Relaxed structures from a DFT study of interstitial H near the interface of amorphous HfO2 on amorphous In3GaZn2O8

They can include metastable forms and reference structures, such as a clean host or a free molecule. Learned potentials proposed many of the starting structures, and made any amorphous part.

A periodic cell (Ga10HHf40In30O160Zn20, charge +1), relaxed in r2SCAN:
261
Lattice="11 0 0 0 11 0 0 0 26.6804" pbc="T T T"
O 5.246 3.38 0.024
O 4.345 5.884 0.343
In 1.729 9.332 0.271
O 5.062 0.073 0.53
Ga 0.854 4.152 0.721
O 3.503 8.38 0.725
In 9.684 1.844 0.843
O 10.519 5.467 0.876
Zn 4.905 1.869 1.147
O 0.433 7.838 1.106
O 7.025 5.481 1.345
Zn 6.897 7.519 1.426
O 7.373 9.701 1.449
O 8.875 7.439 1.57
In 9.583 9.458 1.805
Zn 5.686 4.246 1.899
O 0.658 10.274 1.897
Zn 7.227 0.559 1.98
O 0.53 2.733 1.965
O 1.957 5.118 1.953
In 4.862 9.616 2.008
In 1.79 1.02 2.079
In 3.631 6.642 2.119
O 8.987 3.279 2.347
In 8.86 5.386 2.295
O 6.497 2.41 2.419
H 8.033 3.011 2.435
Ga 0.721 6.491 2.377
O 9.202 0.492 2.457
O 3.505 2.177 2.504
O 5.371 7.721 2.772
O 3.078 10.428 2.96
Zn 3.056 3.907 3.285
O 4.642 5.071 3.312
O 2.065 7.393 3.306
O 10.508 5.89 3.635
O 5.782 10.93 3.579
In 1.447 9.286 3.716
Zn 4.082 0.828 3.929
O 10.201 9.141 3.9
In 0.041 3.459 3.997
O 0.679 1.283 4.238
Zn 6.791 1.971 4.224
O 7.908 5.603 4.223
In 9.854 0.229 4.504
In 5.773 6.52 4.612
In 9.218 7.374 4.674
O 1.894 4.001 4.782
O 7.252 8.078 4.815
O 7.917 0.618 5.074
In 6.592 9.895 5.332
O 3.446 1.382 5.58
O 9.758 3.572 5.562
O 3.824 6.899 5.635
O 6.96 3.012 5.795
Ga 8.052 4.554 5.794
O 1.803 9.331 5.76
In 1.489 1.089 6.247
In 2.614 5.272 6.263
O 6.302 5.473 6.331
O 4.673 9.711 6.265
O 10.597 0.036 6.497
Ga 3.309 8.448 6.49
O 9.872 7.895 6.552
Ga 4.208 0.374 6.958
Zn 5.455 3.552 6.965
Zn 0.26 9.158 6.965
In 7.579 1.329 7.14
O 7.367 10.252 7.252
O 8.819 5.243 7.376
O 5.509 1.52 7.473
O 0.975 5.508 7.458
In 10.561 3.942 7.649
O 3.806 4.255 7.566
O 2.675 0.242 7.926
O 0.842 2.231 7.918
Ga 9.135 6.968 7.926
O 9.088 2.317 8.081
Zn 6.311 6.031 8.149
O 2.802 8.063 8.224
In 10.317 0.568 8.571
O 6.316 4.077 8.829
O 7.533 7.466 8.752
O 0.446 9.738 8.839
Zn 1.45 6.695 8.968
In 6.992 9.559 9.127
O 10.4 6.989 9.274
Zn 2.12 1.905 9.359
Zn 5.392 1.246 9.491
In 2.586 9.739 9.535
In 4.301 4.439 9.624
O 4.949 10.317 9.615
O 7.282 1.222 9.656
O 9.012 10.008 9.736
In 8.014 3.365 9.762
O 10.041 4.225 9.79
O 5.254 6.419 9.83
O 3.97 2.409 9.891
O 2.624 5.642 10.245
Ga 10.476 8.775 10.245
O 10.417 1.179 10.524
O 2.294 0.417 10.742
O 1.327 8.03 10.679
Ga 9.803 5.887 10.781
In 6.998 7.006 11.019
In 3.752 7.174 11.128
In 8.501 0.549 11.231
O 1.648 2.94 11.189
O 8.012 5.223 11.18
O 6.621 9.035 11.194
O 9.158 7.637 11.325
In 10.598 3.013 11.588
O 3.516 9.128 11.642
Ga 5.13 10.088 11.59
O 8.485 2.664 11.77
Zn 0.748 0.367 11.852
In 3.546 1.893 11.931
O 4.063 4.066 12.066
In 2.022 4.771 12.112
O 10.794 9.675 12.068
O 5.434 0.869 12.202
O 10.867 5.219 12.179
O 5.391 6.742 12.55
In 1.354 8.351 12.776
Zn 8.067 4.183 12.918
O 8.055 10.683 13.028
In 9.129 8.784 13.093
O 10.828 1.503 13.158
O 2.581 6.583 13.184
Ga 4.985 5.079 13.261
O 2.622 0.985 13.578
O 5.219 9.848 13.678
O 6.404 4.079 13.794
O 10.722 7.5 13.864
O 1.244 3.926 13.965
Zn 5.882 8.034 13.984
O 7.731 7.676 14.056
Hf 6.374 0.421 14.209
Zn 3.392 10.356 14.337
O 9.213 4.592 14.416
Hf 10.991 5.592 14.379
Zn 9.796 0.718 14.679
Hf 1.198 2.028 14.693
O 2.247 8.765 14.678
O 4.323 5.288 14.995
O 5.214 1.932 15.089
Hf 3.155 6.989 15.34
O 8.094 0.444 15.387
O 0.5 10.945 15.38
Zn 8.308 6.708 15.559
O 10.449 2.424 15.671
O 4.914 7.974 15.673
Hf 5.832 3.9 15.769
O 1.508 5.917 15.834
O 2.484 2.375 16.226
O 5.876 10.77 16.174
O 10.021 5.96 16.257
O 3.137 10.719 16.288
O 7.5 2.813 16.377
Hf 9.276 3.865 16.43
O 6.961 5.459 16.377
Hf 1.384 9.741 16.662
Hf 4.359 1.207 16.841
O 7.67 7.956 17.034
Hf 5.841 8.944 17.189
Hf 7.815 0.93 17.312
O 4.667 3.423 17.346
O 2.536 7.831 17.291
O 10.829 8.3 17.369
O 0.17 4.124 17.59
Hf 0.672 6.429 17.651
O 9.513 10.698 17.65
Hf 2.057 3.331 17.903
O 9.27 2.093 18.239
O 8.649 4.658 18.217
O 5.972 1.293 18.313
Hf 7.099 6.032 18.338
Hf 9.068 8.822 18.32
O 5.334 7.402 18.425
O 4.52 9.917 18.518
O 7.255 10.041 18.509
O 1.319 10.675 18.474
O 3.391 1.892 18.673
O 2.221 5.199 18.718
O 0.929 2.149 19.119
Hf 10.517 0.578 19.216
O 6.001 4.833 19.343
Hf 3.623 8.159 19.334
Hf 5.259 3.016 19.433
Hf 10.082 3.689 19.42
O 10.711 5.887 19.5
O 8.377 7.201 19.473
O 1.509 7.733 19.729
O 10.026 9.498 20.002
Hf 5.938 10.727 20.02
Hf 2.536 0.685 20.081
O 6.854 2.474 20.502
Hf 1.56 5.794 20.629
O 4.556 1.066 20.725
O 9.859 1.953 20.693
O 8.763 4.521 20.736
O 3.649 6.614 20.661
O 2.762 9.718 20.718
O 5.143 9.075 20.915
O 0.674 0.199 20.998
O 0.524 4.005 21.027
O 4.312 3.716 21.145
Hf 9.332 6.372 21.117
Hf 0.743 9.091 21.167
O 7.391 10.725 21.353
O 2.341 1.94 21.715
O 0.134 6.998 21.881
Hf 7.514 3.526 21.975
Hf 0.354 2.162 22.055
O 8.062 7.651 22.054
Hf 4.416 5.514 22.212
O 6.432 5.246 22.357
O 2.286 5.644 22.535
Hf 4.184 2.176 22.644
Hf 3.946 9.164 22.563
Hf 8.27 9.567 22.598
O 2 8.579 22.802
O 10.279 9.429 22.783
O 4.224 0.06 23.113
O 8.864 5.407 23.085
O 8.949 2.64 23.24
O 6.233 2.394 23.264
O 4.855 7.406 23.271
O 4.088 4.077 23.65
O 0.669 0.703 23.719
Hf 7.253 6.653 23.747
O 0.491 3.281 23.786
Hf 1.381 6.895 23.8
O 7.31 8.716 24.198
O 8.659 10.954 24.217
Hf 9.788 4.224 24.487
Hf 7.585 1.724 24.63
O 3.284 1.872 24.579
Hf 10.559 10.281 24.655
O 3.734 9.232 24.841
O 6.157 0.238 24.93
O 10.943 5.952 24.876
O 5.762 5.823 24.985
O 2.834 6.318 25.039
O 0.612 8.54 25.231
Hf 4.145 0.137 25.256
Hf 1.245 1.938 25.254
O 8.096 3.525 25.468
O 8.401 6.369 25.472
Hf 3.893 4.424 25.614
Hf 4.501 7.449 25.589
Hf 7.325 9.898 26.003
O 10.884 0.615 26.174
O 10.673 3.175 26.165
Zn 6.997 4.911 26.202
O 9.324 9.216 26.205
O 2.214 3.563 26.287
Hf 10.07 7.179 26.326
O 2.405 0.375 26.521
O 6.09 8.331 26.474
O 7.949 0.978 26.622

A periodic cell (Ga10HHf40In30O160Zn20, charge -1), relaxed in r2SCAN:
261
Lattice="11 0 0 0 11 0 0 0 26.6804" pbc="T T T"
O 5.27 3.328 0.011
O 4.292 5.825 0.343
In 1.713 9.288 0.268
O 5.045 10.987 0.476
Ga 0.831 4.094 0.724
O 3.469 8.308 0.728
In 9.47 2.011 0.943
H 8.474 3.526 0.882
O 10.509 5.415 0.924
Zn 4.959 1.788 1.118
O 0.435 7.787 1.091
O 6.97 5.44 1.426
Zn 6.922 7.464 1.466
O 7.388 9.7 1.469
O 8.882 7.374 1.617
In 9.579 9.443 1.775
O 0.461 2.666 1.893
O 0.65 10.224 1.89
O 1.933 5.054 1.982
In 4.814 9.531 1.974
In 1.729 1.005 2.075
Zn 5.761 4.099 2.061
In 3.623 6.548 2.143
Zn 7.186 0.443 2.326
In 8.832 5.117 2.327
O 9.197 0.466 2.427
O 3.469 2.148 2.429
Ga 0.688 6.442 2.373
O 6.34 2.263 2.532
O 5.353 7.649 2.776
O 3.06 10.427 2.932
O 9.14 3.194 3.181
Zn 3.03 3.832 3.291
O 2.052 7.342 3.303
O 4.622 5.007 3.37
O 10.484 5.893 3.647
O 5.73 10.711 3.552
In 1.479 9.251 3.705
Zn 4.187 0.865 3.827
O 10.225 9.147 3.894
Zn 7.562 2.477 4.028
In 10.986 3.505 4.098
O 0.688 1.311 4.242
O 7.898 5.627 4.278
In 9.895 0.223 4.462
In 5.792 6.523 4.615
In 9.216 7.382 4.605
O 1.889 3.958 4.82
O 7.261 8.1 4.84
O 7.94 0.684 4.953
In 6.614 9.932 5.324
O 3.472 1.359 5.494
O 3.83 6.911 5.648
O 7.074 3.114 5.794
O 9.855 3.792 5.807
O 1.825 9.304 5.762
Ga 8.114 4.676 5.914
In 1.515 1.173 6.224
In 2.619 5.284 6.248
O 4.72 9.718 6.33
O 6.289 5.523 6.377
O 10.623 0.079 6.488
O 9.876 7.905 6.524
Ga 3.341 8.464 6.505
Ga 4.237 0.42 6.894
Zn 5.496 3.604 6.907
Zn 0.255 9.191 6.929
In 7.622 1.407 6.996
O 7.441 10.336 7.219
O 5.549 1.561 7.43
O 3.811 4.226 7.531
O 1.033 5.56 7.513
O 8.724 5.326 7.582
In 10.592 4.02 7.757
O 2.713 0.315 7.897
O 0.845 2.263 7.938
Ga 9.124 7.077 7.945
O 9.066 2.317 8.13
Zn 6.392 6.061 8.186
O 2.866 8.098 8.26
In 10.324 0.593 8.563
O 6.313 4.073 8.841
O 7.524 7.592 8.774
O 0.479 9.762 8.824
Zn 1.478 6.763 8.983
In 7.01 9.699 9.118
Zn 2.139 1.934 9.348
O 10.401 7.037 9.291
Zn 5.395 1.308 9.428
In 2.627 9.803 9.499
In 4.305 4.471 9.578
O 4.936 10.375 9.619
O 7.26 1.166 9.72
O 9.053 10.034 9.743
In 8.011 3.362 9.761
O 10.057 4.245 9.84
O 5.28 6.435 9.835
O 3.976 2.447 9.899
Ga 10.507 8.81 10.245
O 2.65 5.668 10.253
O 10.438 1.206 10.528
O 2.312 0.45 10.736
O 1.34 8.049 10.686
Ga 9.804 5.923 10.792
In 7.018 7.078 11.002
In 3.777 7.213 11.104
O 1.655 2.967 11.203
O 8.01 5.268 11.175
O 6.632 9.104 11.188
In 8.536 0.563 11.255
O 9.166 7.671 11.346
In 10.607 3.034 11.612
O 3.529 9.156 11.647
Ga 5.133 10.136 11.582
Zn 0.77 0.39 11.85
O 8.489 2.692 11.771
In 3.556 1.927 11.936
O 4.062 4.083 12.091
In 2.034 4.8 12.115
O 10.816 9.697 12.077
O 5.426 0.899 12.245
O 10.877 5.257 12.19
O 5.403 6.772 12.547
In 1.37 8.365 12.775
Zn 8.058 4.223 12.905
In 9.15 8.805 13.114
O 8.083 10.704 13.053
O 10.821 1.508 13.159
O 2.586 6.599 13.196
Ga 4.993 5.111 13.262
O 2.608 0.992 13.567
O 5.223 9.861 13.687
O 6.405 4.101 13.799
O 10.735 7.522 13.88
O 1.234 3.933 13.964
Zn 5.887 8.054 13.989
O 7.738 7.7 14.07
Hf 6.368 0.435 14.221
Zn 3.393 10.372 14.334
O 9.213 4.599 14.409
Hf 10.99 5.606 14.386
Zn 9.787 0.714 14.681
Hf 1.19 2.035 14.693
O 2.253 8.778 14.677
O 4.318 5.3 14.996
O 5.202 1.94 15.095
Hf 3.148 6.998 15.345
O 8.084 0.457 15.4
O 0.489 10.941 15.377
Zn 8.298 6.713 15.569
O 10.441 2.424 15.66
O 4.909 7.981 15.672
Hf 5.818 3.906 15.774
O 1.502 5.921 15.838
O 2.473 2.38 16.224
O 5.866 10.774 16.179
O 10.012 5.963 16.256
O 3.127 10.727 16.284
O 7.486 2.821 16.371
Hf 9.268 3.865 16.426
O 6.94 5.47 16.375
Hf 1.379 9.737 16.662
Hf 4.349 1.21 16.853
O 7.653 7.958 17.035
Hf 5.824 8.947 17.2
Hf 7.799 0.935 17.322
O 4.65 3.423 17.347
O 2.523 7.838 17.282
O 10.817 8.301 17.366
O 0.164 4.123 17.58
O 9.49 10.695 17.648
Hf 0.67 6.432 17.669
Hf 2.049 3.33 17.908
O 9.265 2.1 18.206
O 8.635 4.661 18.2
O 5.957 1.29 18.314
Hf 7.085 6.032 18.343
Hf 9.055 8.817 18.324
O 5.32 7.4 18.425
O 4.504 9.915 18.518
O 7.239 10.038 18.516
O 1.311 10.672 18.461
O 3.379 1.883 18.675
O 2.212 5.196 18.717
O 0.918 2.14 19.099
Hf 10.511 0.572 19.204
O 5.977 4.835 19.335
Hf 5.249 3.013 19.449
Hf 10.068 3.687 19.415
Hf 3.612 8.153 19.364
O 10.695 5.878 19.491
O 8.361 7.199 19.473
O 1.497 7.716 19.72
O 10.022 9.487 19.986
Hf 5.918 10.709 20.037
Hf 2.52 0.679 20.095
O 6.859 2.477 20.479
O 9.839 1.939 20.65
Hf 1.541 5.777 20.645
O 4.542 1.053 20.724
O 8.73 4.51 20.711
O 3.635 6.602 20.673
O 2.734 9.706 20.717
O 5.107 9.049 20.902
O 0.648 0.182 20.988
O 0.497 3.99 21.013
O 4.284 3.702 21.14
Hf 9.31 6.352 21.133
Hf 0.717 9.074 21.182
O 7.36 10.671 21.373
O 2.305 1.925 21.709
O 0.121 6.975 21.867
Hf 7.524 3.489 21.991
Hf 0.298 2.128 22.073
O 8.02 7.602 22.061
Hf 4.405 5.493 22.236
O 6.421 5.189 22.389
O 2.267 5.625 22.54
Hf 3.923 9.115 22.582
Hf 8.242 9.508 22.627
Hf 4.155 2.157 22.656
O 1.983 8.546 22.796
O 10.257 9.387 22.776
O 4.15 0.024 23.088
O 8.88 5.392 23.054
O 6.211 2.31 23.178
O 9.018 2.566 23.16
O 4.854 7.357 23.263
O 0.627 0.681 23.711
O 4.09 4.054 23.657
O 0.51 3.269 23.755
Hf 7.25 6.589 23.795
Hf 1.362 6.872 23.835
O 7.298 8.651 24.236
O 8.646 10.898 24.182
Hf 9.788 4.186 24.465
Hf 7.568 1.647 24.583
O 3.272 1.854 24.578
Hf 10.528 10.266 24.692
O 3.743 9.174 24.824
O 6.117 0.179 24.862
O 10.922 5.929 24.892
O 5.767 5.793 25.036
O 2.824 6.296 25.03
Hf 4.109 0.096 25.234
O 7.962 3.549 25.186
O 0.597 8.521 25.225
Hf 1.185 1.908 25.27
O 8.39 6.281 25.502
Hf 3.895 4.358 25.641
Hf 4.503 7.396 25.619
O 10.647 3.176 26.097
Hf 7.277 9.911 26.055
O 10.811 0.615 26.17
O 9.284 9.164 26.206
O 2.199 3.522 26.289
Zn 6.978 4.771 26.293
Hf 10.024 7.125 26.372
O 2.361 0.312 26.465
O 7.912 0.942 26.515
O 6.057 8.306 26.544

A periodic cell (Ga10HHf40In30O160Zn20, charge -1), relaxed in r2SCAN:
261
Lattice="11 0 0 0 11 0 0 0 26.6804" pbc="T T T"
In 1.706 9.282 0.301
O 4.363 5.692 0.415
O 4.988 0.029 0.487
Ga 0.842 4.082 0.728
H 5.277 5.523 0.74
O 3.449 8.225 0.686
In 9.605 1.824 0.935
O 10.49 5.384 0.878
Zn 5.017 1.9 1.073
O 0.361 7.798 1.122
O 6.843 5.284 1.381
O 7.433 9.632 1.443
O 8.822 7.305 1.529
Zn 6.899 7.513 1.487
In 9.64 9.371 1.798
O 0.522 2.659 1.918
O 0.711 10.229 1.921
O 1.93 5.088 1.96
In 4.777 9.546 1.96
In 3.582 6.565 2.196
Zn 7.229 0.366 2.326
In 1.753 1.005 2.327
In 8.793 5.265 2.278
O 3.516 2.18 2.41
Ga 0.665 6.451 2.392
O 9.231 0.393 2.473
O 6.332 2.207 2.563
Zn 5.964 4.076 2.634
O 9.048 3.205 2.691
O 5.342 7.64 2.749
O 3.108 10.416 3.019
Zn 2.992 3.819 3.323
O 2.021 7.329 3.339
O 4.557 5.046 3.478
O 5.791 10.658 3.537
O 10.451 5.842 3.639
Zn 4.347 0.932 3.794
In 1.532 9.239 3.835
O 10.26 9.051 3.888
Zn 7.754 2.4 3.967
In 10.907 3.494 3.97
O 0.656 1.33 4.248
O 7.794 5.579 4.175
In 9.944 0.096 4.548
In 5.735 6.588 4.682
In 9.227 7.349 4.699
O 1.816 3.892 4.839
O 8 0.674 4.948
O 7.264 8.066 4.888
O 3.513 1.392 5.426
In 6.641 9.923 5.359
O 9.722 3.676 5.65
O 7 3.079 5.653
O 3.84 6.899 5.744
Ga 8.022 4.652 5.833
O 1.874 9.166 5.891
In 1.543 1.401 6.213
In 2.583 5.255 6.24
O 6.275 5.476 6.361
O 4.744 9.715 6.389
O 10.729 0.114 6.534
O 9.863 8.017 6.565
Ga 3.406 8.432 6.651
Ga 4.236 0.446 6.841
Zn 5.45 3.575 6.856
In 7.614 1.446 6.957
Zn 0.3 9.225 7.006
O 7.481 10.369 7.232
O 5.549 1.57 7.426
O 8.763 5.386 7.417
O 3.772 4.184 7.52
O 0.962 5.593 7.451
In 10.506 4.042 7.678
O 2.709 0.427 7.845
Ga 9.101 7.125 7.937
O 0.829 2.37 7.952
O 9.047 2.349 8.108
Zn 6.442 6.037 8.16
O 2.985 8.105 8.474
In 10.321 0.616 8.571
O 6.339 4.055 8.793
O 7.507 7.603 8.768
O 0.53 9.777 8.904
Zn 1.362 6.696 8.998
In 7.028 9.728 9.128
O 10.356 7.05 9.287
Zn 5.394 1.318 9.418
Zn 2.096 2.09 9.393
In 2.641 10 9.445
In 4.337 4.456 9.556
O 4.894 10.399 9.629
O 7.259 1.159 9.739
In 8 3.35 9.785
O 10.012 4.28 9.814
O 5.317 6.401 9.765
O 9.077 10.045 9.756
O 3.986 2.459 9.92
O 2.661 5.647 10.184
Ga 10.517 8.804 10.288
O 10.434 1.249 10.527
In 3.714 7.406 10.599
O 2.291 0.547 10.756
Ga 9.77 5.941 10.802
O 1.267 7.885 10.756
In 6.97 7.09 11.037
O 1.641 3.035 11.199
O 7.974 5.285 11.187
O 6.582 9.117 11.164
In 8.549 0.577 11.269
O 9.137 7.688 11.357
In 10.602 3.079 11.622
O 3.454 9.161 11.626
Ga 5.083 10.14 11.597
O 8.487 2.707 11.797
Zn 0.749 0.403 11.855
In 3.554 1.967 11.963
O 4.036 4.1 12.11
In 2.04 4.88 12.078
O 10.834 9.699 12.088
O 10.859 5.275 12.189
O 5.412 0.905 12.257
O 5.26 6.832 12.475
In 1.391 8.359 12.795
Zn 8.094 4.265 12.921
O 8.065 10.694 13.049
In 9.139 8.805 13.13
O 10.806 1.522 13.164
Ga 4.987 5.17 13.217
O 2.261 6.496 13.458
O 2.604 1.008 13.587
O 5.183 9.861 13.673
O 6.411 4.171 13.767
O 10.7 7.582 13.944
Zn 5.818 8.034 13.947
O 1.221 3.922 13.951
O 7.682 7.695 14.042
Hf 6.361 0.418 14.201
O 9.259 4.664 14.412
Hf 0.085 5.666 14.391
Zn 3.375 10.383 14.354
Zn 9.778 0.73 14.682
Hf 1.181 2.062 14.686
O 2.254 8.785 14.729
O 4.34 5.324 14.983
O 5.229 1.957 15.071
O 8.08 0.438 15.399
Hf 3.128 6.965 15.382
O 0.475 10.952 15.383
Zn 8.324 6.718 15.52
O 10.427 2.428 15.682
Hf 5.845 3.924 15.728
O 4.894 7.983 15.671
O 1.538 5.848 15.962
O 2.478 2.413 16.219
O 5.841 10.769 16.16
O 10.044 5.993 16.274
O 3.113 10.759 16.307
O 7.515 2.829 16.353
Hf 9.282 3.907 16.403
O 6.985 5.465 16.365
Hf 1.366 9.752 16.644
Hf 4.356 1.241 16.821
O 7.663 7.952 17.031
Hf 5.831 8.942 17.176
Hf 7.812 0.944 17.311
O 4.699 3.435 17.325
O 2.535 7.84 17.336
O 10.826 8.312 17.38
O 0.136 4.107 17.61
O 9.506 10.692 17.649
Hf 0.647 6.438 17.705
Hf 2.022 3.332 17.908
O 8.637 4.649 18.208
O 5.962 1.29 18.288
O 9.244 2.07 18.273
Hf 7.102 6.032 18.33
Hf 9.055 8.819 18.318
O 5.322 7.395 18.41
O 4.516 9.899 18.528
O 7.249 10.043 18.505
O 1.312 10.669 18.473
O 3.382 1.903 18.66
O 2.198 5.175 18.754
O 0.911 2.129 19.119
Hf 10.502 0.555 19.228
Hf 3.583 8.148 19.292
Hf 5.267 3.017 19.4
Hf 10.06 3.663 19.427
O 5.998 4.847 19.358
O 10.686 5.854 19.523
O 8.376 7.191 19.477
O 1.46 7.699 19.732
O 10.022 9.484 19.995
Hf 5.943 10.707 20.026
Hf 2.526 0.661 20.057
O 6.843 2.437 20.484
O 3.629 6.616 20.628
O 4.544 1.035 20.701
O 9.846 1.925 20.708
O 8.724 4.492 20.719
Hf 1.535 5.763 20.658
O 2.748 9.681 20.703
O 5.158 9.066 20.933
O 0.67 0.165 20.999
O 0.498 3.981 21.047
O 4.277 3.685 21.074
Hf 9.317 6.328 21.139
Hf 0.722 9.06 21.183
O 7.388 10.672 21.374
O 2.323 1.913 21.693
O 0.123 6.949 21.908
Hf 7.53 3.451 21.982
Hf 0.34 2.117 22.08
Hf 4.441 5.494 22.119
O 8.038 7.58 22.079
O 6.436 5.168 22.378
O 2.317 5.637 22.538
Hf 3.937 9.122 22.549
Hf 4.18 2.142 22.593
Hf 8.234 9.499 22.638
O 1.993 8.535 22.802
O 10.249 9.373 22.777
O 4.147 0.043 23.08
O 8.875 5.334 23.075
O 6.223 2.327 23.228
O 8.958 2.57 23.237
O 4.824 7.32 23.252
O 4.088 4.055 23.531
O 0.631 0.659 23.715
O 0.498 3.231 23.799
Hf 7.269 6.551 23.791
Hf 1.402 6.848 23.841
O 7.289 8.612 24.238
O 8.651 10.876 24.219
Hf 9.793 4.157 24.503
Hf 7.569 1.638 24.639
O 3.319 1.934 24.576
Hf 10.55 10.216 24.678
O 3.836 9.171 24.776
O 6.16 0.142 24.885
O 10.956 5.887 24.873
O 5.76 5.759 25.034
O 2.85 6.227 25.109
Hf 4.133 0.119 25.214
O 0.616 8.464 25.227
Hf 1.201 1.843 25.297
O 8.114 3.437 25.45
Hf 3.868 4.202 25.474
O 8.407 6.216 25.479
Hf 4.505 7.397 25.524
Hf 7.308 9.856 26.049
O 10.808 0.547 26.183
O 10.635 3.097 26.171
Zn 6.886 4.618 26.245
O 9.302 9.112 26.173
O 2.336 0.209 26.262
O 5.324 3.172 26.339
O 2.183 3.496 26.275
Hf 10.033 7.091 26.321
O 6.039 8.262 26.527
O 7.929 0.922 26.595
